Relaxed surfaces of FeTe2 (Pa-3)

Miller indices refer to the conventional cell with roughly a = 6.3 Å. A slab's termination, or an adsorbate's site, needn't be the most stable one. Unless it was free, the lattice is the bulk crystal's, which may come from another functional.

A (111) slab (12 Fe and 24 Te atoms, net moment 1.6 μB), relaxed in r2SCAN+rVV10 with the first 18 atoms held:
36
Lattice="9.2685 0 0 -4.6028 8.0679 0 0 0 25.6402" pbc="T T F"
Te 9.22 0.059 10.457
Fe -0.031 2.744 10.923
Fe 4.603 2.744 10.923
Fe -2.333 6.778 10.923
Fe 2.301 6.778 10.923
Te -0.014 5.43 11.389
Te 3.431 0.734 12.332
Te 3.442 4.757 12.348
Te 6.922 2.765 12.35
Te 6.887 0.062 13.29
Te 1.109 2.092 13.308
Te 5.764 6.137 13.293
Te -0.049 5.465 14.251
Fe 4.571 0.082 14.717
Fe 9.206 0.082 14.717
Fe 2.27 4.116 14.717
Fe 6.904 4.116 14.717
Te 4.589 2.768 15.183
Te 4.563 8.014 6.406
Fe 7.958 0.917 8.351
Fe 4.535 6.539 8.408
Te -1.017 3.397 8.48
Te 2.216 5.455 8.576
Te -1.355 7.478 8.613
Te 5.587 0.737 9.493
Te 2.333 2.783 9.51
Te 5.828 4.642 9.526
Te -1.147 2.055 16.107
Te 3.484 6.182 16.098
Te 2.142 0.122 16.16
Fe -0.864 6.18 16.586
Fe 2.992 2.364 17.094
Te 0.872 3.791 17.149
Te 6.369 4.876 17.194
Te 1.063 7.775 17.286
Te 4.424 1.745 18.995

A (211) slab (32 Fe and 64 Te atoms, net moment 4.9 μB), relaxed in r2SCAN+rVV10 with the first 40 atoms held:
96
Lattice="11.3807 0 0 0.1677 18.5763 0 0 0 24.994" pbc="T T F"
Te 9.992 3.44 10.498
Te 10.076 12.729 10.498
Te 6.213 4.612 11.146
Te 6.297 13.9 11.146
Fe 7.616 2.279 11.155
Te 0.537 6.912 11.151
Te 3.398 6.934 11.16
Fe 7.658 6.923 11.155
Te 9.103 9.234 11.164
Fe 7.7 11.567 11.155
Te 0.62 16.2 11.151
Te 3.482 16.222 11.16
Fe 7.742 16.211 11.155
Te 9.187 18.522 11.164
Te 5.239 1.118 11.813
Te 2.425 3.44 11.827
Te 5.323 10.406 11.813
Te 2.509 12.728 11.827
Fe 0.051 4.593 12.497
Fe 0.093 9.237 12.497
Fe 0.135 13.881 12.497
Fe 0.177 18.525 12.497
Te 9.058 5.745 13.167
Te 6.244 8.067 13.181
Te 9.142 15.033 13.167
Te 6.328 17.355 13.181
Fe 3.825 2.262 13.839
Te 8.085 2.251 13.834
Te 10.947 2.273 13.843
Te 5.271 4.573 13.848
Fe 3.867 6.906 13.839
Te 2.464 9.239 13.83
Te 8.169 11.539 13.834
Fe 3.909 11.55 13.839
Te 11.03 11.561 13.843
Te 5.354 13.861 13.848
Fe 3.951 16.194 13.839
Te 2.548 18.527 13.83
Te 1.491 5.745 14.496
Te 1.575 15.033 14.496
Te 10.649 0 7.484
Te 10.733 9.288 7.484
Te 2.528 7.913 7.611
Te 2.612 17.201 7.611
Te 4.535 5.894 7.659
Te 4.619 15.182 7.659
Te 1.373 4.356 8.175
Te 1.457 13.644 8.175
Te 4.478 2.189 8.357
Te 4.561 11.477 8.357
Te 7.284 1.995 8.543
Fe 0.285 6.763 8.5
Te 7.368 11.283 8.543
Fe 0.369 16.052 8.5
Fe 11.375 2.181 8.785
Te 9.178 5.999 8.8
Fe 8.547 8.622 8.763
Fe 11.459 11.469 8.785
Te 9.262 15.287 8.8
Fe 8.63 17.91 8.763
Te 6.058 7.922 9.065
Te 6.142 17.21 9.065
Fe 3.772 4.473 9.73
Fe 3.841 9.271 9.715
Fe 3.856 13.761 9.73
Fe 3.925 18.559 9.715
Te 1.519 1.057 10.538
Te 1.603 10.345 10.538
Te 9.911 8.152 14.465
Te 9.994 17.44 14.465
Fe 7.551 0.001 15.232
Fe 7.635 9.289 15.232
Fe 7.855 4.636 15.336
Fe 7.939 13.924 15.336
Te 5.127 1.064 15.871
Te 2.317 3.332 15.928
Te 5.211 10.352 15.871
Te 2.401 12.62 15.928
Fe 11.416 6.982 16.218
Fe 11.5 16.27 16.218
Fe 4.86 3.617 16.271
Fe 4.944 12.905 16.271
Fe 11.164 2.274 16.45
Fe 11.248 11.562 16.45
Te 7.174 6.996 16.532
Te 7.258 16.284 16.532
Te 4.452 6.296 16.573
Te 4.536 15.584 16.573
Te 1.224 9.227 16.773
Te 1.308 18.515 16.773
Te 10.232 4.736 16.857
Te 10.316 14.024 16.857
Te 8.755 1.208 17.296
Te 8.839 10.497 17.296
Te 7.011 3.528 17.602
Te 7.095 12.816 17.602
